Relaxed surfaces of MgSiAsP (I212121)

Miller indices refer to the conventional cell with roughly a = 5.8 Å, b = 5.9 Å, c = 10.5 Å. A slab's termination, or an adsorbate's site, needn't be the most stable one. Unless it was free, the lattice is the bulk crystal's, which may come from another functional.

A (110) slab (6 As, 6 Mg, 6 P and 6 Si atoms), relaxed in r2SCAN with the first 8 atoms held:
24
Lattice="6.6458 0 0 -1.5549 6.4613 0 0 0 24.9268" pbc="T T F"
P 3.29 4.176 11.273
Mg 0.94 3.17 11.459
Si 3.454 6.425 11.459
P 0.512 0.649 11.645
As 3.85 0.669 13.376
Mg 4.119 3.25 13.515
Si 0.049 6.456 13.515
As -0.08 4.116 13.654
P 0.872 0.864 6.981
P 3.164 3.739 7.441
Mg 3.725 6.275 7.588
Si 1.144 2.81 7.775
As -0.23 4.002 9.205
Mg 1.594 0.134 9.355
Si 4.174 3.267 9.384
As 4.05 0.928 9.562
P 0.685 0.916 15.346
Si 0.867 3.159 15.601
Mg 3.414 6.445 15.684
P 3.022 3.885 15.783
Si 4.341 2.745 17.152
Mg 0.255 6.262 17.294
As -0.197 3.661 17.637
As 4.095 0.749 18.093

A (012) slab (12 As, 12 Mg, 12 P and 12 Si atoms), relaxed in r2SCAN:
48
Lattice="5.7795 0 0 0 15.6861 0 0 0 24.4123" pbc="T T F"
As 4.755 1.739 7.028
P 4.273 13.321 6.967
As 4.1 9.624 7.08
P 4.395 5.998 7.48
Mg 3.261 3.708 7.7
Mg 3.15 15.523 7.655
Si 3.256 11.679 7.808
Si 3.151 7.729 8.001
Si 5.621 1.924 9.148
Mg 5.676 13.785 9.082
P 1.334 7.7 9.196
Mg 5.661 9.772 9.234
As 1.198 3.884 9.275
Si 5.752 5.866 9.275
P 1.328 0.202 9.41
As 1.531 11.746 9.352
P 4.259 1.994 10.994
Si 2.788 0.284 11.152
As 4.474 6.074 11.246
As 4.051 13.97 11.167
Mg 2.779 4.074 11.35
Mg 2.847 8.113 11.292
P 4.252 10.251 11.341
Si 2.791 11.986 11.323
Mg 5.669 2.479 13.063
Si 5.681 10.253 13.089
P 1.362 11.988 13.072
Mg 5.737 14.126 13.12
As 1.584 0.478 13.166
As 1.161 8.269 13.246
Si 5.677 6.269 13.26
P 1.369 4.559 13.418
P 4.218 6.351 15.002
Si 2.862 0.687 15.138
As 4.088 2.669 15.137
As 4.421 10.493 15.06
Mg 2.771 12.467 15.178
P 4.223 14.539 15.217
Si 2.731 4.629 15.264
Mg 2.786 8.454 15.33
Si 0.261 14.51 16.412
Si 0.366 10.56 16.604
Mg 0.371 2.845 16.712
Mg 0.26 6.716 16.758
P 1.505 0.555 16.932
As 1.21 12.615 17.332
As 1.866 4.814 17.384
P 1.383 8.918 17.445

A (102) slab (12 As, 12 Mg, 12 P and 12 Si atoms), relaxed in r2SCAN:
48
Lattice="5.8535 0 0 0 15.5761 0 0 0 24.2671" pbc="T T F"
As 0.04 3.089 6.843
P 5.518 6.663 7.14
P 0.372 14.403 7.066
As 0.091 10.334 7.317
Mg 4.818 0.798 7.606
Mg 4.639 12.598 7.698
Si 4.715 4.696 7.806
Si 4.666 8.523 7.934
Mg 1.395 6.415 9.036
Si 1.307 14.263 9.032
Mg 1.323 2.675 9.14
As 2.79 8.579 9.199
P 2.615 12.388 9.228
As 2.809 0.528 9.28
P 3.09 4.554 9.315
Si 1.404 10.508 9.273
As 5.789 14.265 10.982
Si 4.275 0.48 11.148
P 5.503 2.399 11.11
Si 4.313 4.321 11.207
As 5.792 6.153 11.214
P 0.192 10.244 11.177
Mg 4.291 12.135 11.167
Mg 4.348 8.33 11.337
Mg 1.422 2.167 12.93
P 3.119 0.253 13.09
As 2.865 4.344 13.053
Si 1.386 6.176 13.06
Si 1.348 10.017 13.119
Mg 1.364 13.938 13.1
P 2.576 8.098 13.157
As 2.862 11.808 13.285
P 0.163 5.943 14.952
As 5.736 9.969 14.987
P 5.542 13.685 15.04
Si 4.331 15.565 14.994
As 5.717 1.918 15.068
Mg 4.25 7.822 15.127
Mg 4.322 4.082 15.231
Si 4.234 11.81 15.235
Si 1.74 1.974 16.333
Si 1.788 5.801 16.461
Mg 1.712 13.475 16.569
Mg 1.891 9.699 16.661
As 3.017 0.163 16.95
P 2.591 3.834 17.127
P 3.298 11.67 17.201
As 2.966 7.408 17.424

A (013) slab (16 As, 16 Mg, 16 P and 16 Si atoms), relaxed in r2SCAN:
64
Lattice="5.7795 0 0 0 20.4296 0 0 0 26.2854" pbc="T T F"
As 3.488 19.723 7.591
P 1.643 5.274 7.832
P 4.234 15.849 8.031
As 4.565 11.372 8.302
Si 0.771 7.242 8.415
Si 2.954 17.609 8.409
Mg 0.614 3.116 8.501
Mg 3.17 13.528 8.571
As 1.864 0.773 8.769
P 4.421 7.325 9.003
Mg 2.863 9.492 9.018
Mg 5.558 19.746 9.276
Si 3.113 5.521 9.498
P 1.14 17.658 9.579
Si 5.591 15.866 9.847
As 4.283 3.516 10.014
As 1.061 13.907 10.07
Si 5.505 11.94 10.331
Si 2.946 1.647 10.692
P 1.299 10.358 10.879
Mg 0.039 8.189 11.052
P 4.332 0.034 11.34
As 1.773 6.117 11.384
Mg 2.788 18.413 11.482
As 4.37 16.381 11.789
Mg 0.047 4.245 12.004
Mg 2.628 14.439 12.13
P 4.189 12.389 12.153
P 1.48 2.154 12.353
Si 2.731 10.736 12.571
As 4.05 8.769 12.88
Si 0.045 0.483 12.957
Si 2.935 6.76 13.329
As 1.16 18.904 13.405
Si 5.621 16.936 13.715
P 4.37 5.089 13.933
P 1.299 15.283 14.132
Mg 5.517 13.234 14.156
Mg 2.936 2.998 14.281
As 1.48 11.291 14.497
Mg 5.678 9.259 14.804
As 4.663 1.126 14.902
P 1.442 7.209 14.945
Mg 2.929 19.484 15.234
P 4.189 17.314 15.407
Si 0.056 5.596 15.593
Si 2.615 15.733 15.955
As 3.951 13.766 16.216
As 1.393 3.727 16.271
Si 2.702 11.807 16.439
P 4.03 10.015 16.707
Si 0.223 1.722 16.787
Mg 2.668 7.927 17.009
Mg 5.753 18.18 17.268
P 1.531 20.348 17.282
As 4.753 6.47 17.517
Mg 0.28 14.145 17.714
Mg 3.504 4.127 17.784
Si 3.661 0.001 17.871
Si 0.064 10.063 17.876
As 1.676 16.301 17.983
P 1.344 11.823 18.254
P 4.533 1.969 18.454
As 0.599 7.949 18.695
